Relaxed crystal structures

Ga27As25N2 (P1), relaxed in r2SCAN:
{"group": "P1", "cell": {"a": 6.827, "b": 11.843, "c": 16.241, "alpha": 108.83, "beta": 94.22, "gamma": 106.66}, "sites": [["Ga", "1a", 0, 0, 0], ["Ga", "1a", 0.005, 0.7771, 0.5766], ["Ga", "1a", 0.0441, 0.2537, 0.4523], ["Ga", "1a", 0.0699, 0.5144, 0.889], ["Ga", "1a", 0.1243, 0.7805, 0.3456], ["Ga", "1a", 0.1499, 0.0234, 0.7582], ["Ga", "1a", 0.1917, 0.2962, 0.2286], ["Ga", "1a", 0.2126, 0.5562, 0.6735], ["Ga", "1a", 0.2591, 0.812, 0.1152], ["Ga", "1a", 0.3182, 0.0823, 0.5838], ["Ga", "1a", 0.3308, 0.3274, 0.9962], ["Ga", "1a", 0.3931, 0.5933, 0.4576], ["Ga", "1a", 0.4009, 0.8521, 0.8919], ["Ga", "1a", 0.4479, 0.1089, 0.3432], ["Ga", "1a", 0.4815, 0.3498, 0.7583], ["Ga", "1a", 0.505, 0.9001, 0.6687], ["Ga", "1a", 0.5244, 0.6267, 0.2271], ["Ga", "1a", 0.5962, 0.1507, 0.1204], ["Ga", "1a", 0.6149, 0.3805, 0.5745], ["Ga", "1a", 0.6612, 0.6576, 0.997], ["Ga", "1a", 0.7141, 0.9264, 0.4518], ["Ga", "1a", 0.7398, 0.1815, 0.8907], ["Ga", "1a", 0.7899, 0.4508, 0.3529], ["Ga", "1a", 0.8084, 0.7045, 0.7774], ["Ga", "1a", 0.8335, 0.2269, 0.6674], ["Ga", "1a", 0.8549, 0.9579, 0.2239], ["Ga", "1a", 0.9289, 0.4808, 0.1194], ["As", "1a", 0.0148, 0.3787, 0.9766], ["As", "1a", 0.0763, 0.6492, 0.4355], ["As", "1a", 0.0883, 0.9002, 0.8571], ["As", "1a", 0.1325, 0.1536, 0.3103], ["As", "1a", 0.1541, 0.406, 0.748], ["As", "1a", 0.2092, 0.6773, 0.203], ["As", "1a", 0.2795, 0.1946, 0.0863], ["As", "1a", 0.3216, 0.4477, 0.5386], ["As", "1a", 0.3472, 0.7101, 0.9742], ["As", "1a", 0.3971, 0.9792, 0.4354], ["As", "1a", 0.4203, 0.222, 0.8521], ["As", "1a", 0.4722, 0.4912, 0.3146], ["As", "1a", 0.4891, 0.755, 0.7508], ["As", "1a", 0.5375, 0.0068, 0.2018], ["As", "1a", 0.6102, 0.5227, 0.0847], ["As", "1a", 0.6573, 0.7968, 0.542], ["As", "1a", 0.6817, 0.0472, 0.9783], ["As", "1a", 0.7248, 0.3015, 0.4318], ["As", "1a", 0.7456, 0.5539, 0.8536], ["As", "1a", 0.8043, 0.8224, 0.3113], ["As", "1a", 0.819, 0.0811, 0.747], ["As", "1a", 0.8753, 0.3468, 0.2084], ["As", "1a", 0.8992, 0.5998, 0.6399], ["As", "1a", 0.942, 0.8552, 0.0813], ["As", "1a", 0.9883, 0.1222, 0.5424], ["N", "1a", 0.2452, 0.9448, 0.6452], ["N", "1a", 0.5618, 0.2589, 0.6445]]}

InGaN2 (P-4m2), relaxed in r2SCAN:
{"group": "P-4m2", "cell": {"a": 3.339, "c": 4.793}, "sites": [["Ga", "1a", 0, 0, 0], ["In", "1c", 0.5, 0.5, 0.5], ["N", "2g", 0, 0.5, 0.2199]]}

InGaN2 (P-4m2), relaxed in r2SCAN:
{"group": "P-4m2", "cell": {"a": 3.343, "c": 19.132}, "sites": [["N", "1a", 0, 0, 0], ["Ga", "2g", 0, 0.5, 0.0553], ["N", "2f", 0.5, 0.5, 0.1106], ["Ga", "2g", 0, 0.5, 0.834], ["N", "2e", 0, 0, 0.2209], ["In", "2g", 0, 0.5, 0.2911], ["N", "2f", 0.5, 0.5, 0.3607], ["In", "2g", 0, 0.5, 0.5697], ["N", "1d", 0, 0, 0.5]]}

TlIn3Ga4N8 (P-4), relaxed in r2SCAN:
{"group": "P-4", "cell": {"a": 4.799, "c": 9.384}, "sites": [["Tl", "1a", 0, 0, 0], ["In", "1d", 0.5, 0.5, 0.5], ["In", "2g", 0, 0.5, 0.2521], ["Ga", "1b", 0, 0, 0.5], ["Ga", "1c", 0.5, 0.5, 0], ["Ga", "2g", 0, 0.5, 0.7473], ["N", "4h", 0.2943, 0.2577, 0.1299], ["N", "4h", 0.7865, 0.7506, 0.6238]]}

InGaN2 (I-42d), relaxed in r2SCAN:
{"group": "I-42d", "cell": {"a": 4.771, "c": 9.364}, "sites": [["In", "4a", 0, 0, 0], ["Ga", "4b", 0, 0, 0.5], ["N", "8d", 0.2862, 0.25, 0.125]]}

InGaN2 (P-4m2), relaxed in r2SCAN:
{"group": "P-4m2", "cell": {"a": 3.343, "c": 38.259}, "sites": [["N", "1a", 0, 0, 0], ["Ga", "2g", 0, 0.5, 0.0277], ["N", "2f", 0.5, 0.5, 0.0553], ["Ga", "2g", 0, 0.5, 0.917], ["N", "2e", 0, 0, 0.1106], ["Ga", "2g", 0, 0.5, 0.1383], ["N", "2f", 0.5, 0.5, 0.1659], ["Ga", "2g", 0, 0.5, 0.8064], ["N", "2e", 0, 0, 0.221], ["In", "2g", 0, 0.5, 0.2561], ["N", "2f", 0.5, 0.5, 0.2909], ["In", "2g", 0, 0.5, 0.6742], ["N", "2e", 0, 0, 0.3606], ["In", "2g", 0, 0.5, 0.3955], ["N", "2f", 0.5, 0.5, 0.4303], ["In", "2g", 0, 0.5, 0.5348], ["N", "1d", 0, 0, 0.5]]}

InGaN2 (P-4m2), relaxed in r2SCAN:
{"group": "P-4m2", "cell": {"a": 3.343, "c": 28.697}, "sites": [["N", "1a", 0, 0, 0], ["Ga", "2g", 0, 0.5, 0.0369], ["N", "2f", 0.5, 0.5, 0.0737], ["Ga", "2g", 0, 0.5, 0.8894], ["N", "2e", 0, 0, 0.1475], ["Ga", "2g", 0, 0.5, 0.1844], ["N", "2f", 0.5, 0.5, 0.221], ["In", "2g", 0, 0.5, 0.7322], ["N", "2e", 0, 0, 0.3142], ["In", "2g", 0, 0.5, 0.3606], ["N", "2f", 0.5, 0.5, 0.4071], ["In", "2g", 0, 0.5, 0.5464], ["N", "1d", 0, 0, 0.5]]}

InGaN2 (P-4m2), relaxed in r2SCAN:
{"group": "P-4m2", "cell": {"a": 3.343, "c": 23.917}, "sites": [["Ga", "1a", 0, 0, 0], ["N", "2g", 0, 0.5, 0.0442], ["Ga", "2f", 0.5, 0.5, 0.0885], ["N", "2g", 0, 0.5, 0.8673], ["Ga", "2e", 0, 0, 0.177], ["N", "2g", 0, 0.5, 0.221], ["In", "2f", 0.5, 0.5, 0.2771], ["N", "2g", 0, 0.5, 0.6672], ["In", "2e", 0, 0, 0.3885], ["N", "2g", 0, 0.5, 0.4443], ["In", "1c", 0.5, 0.5, 0.5]]}
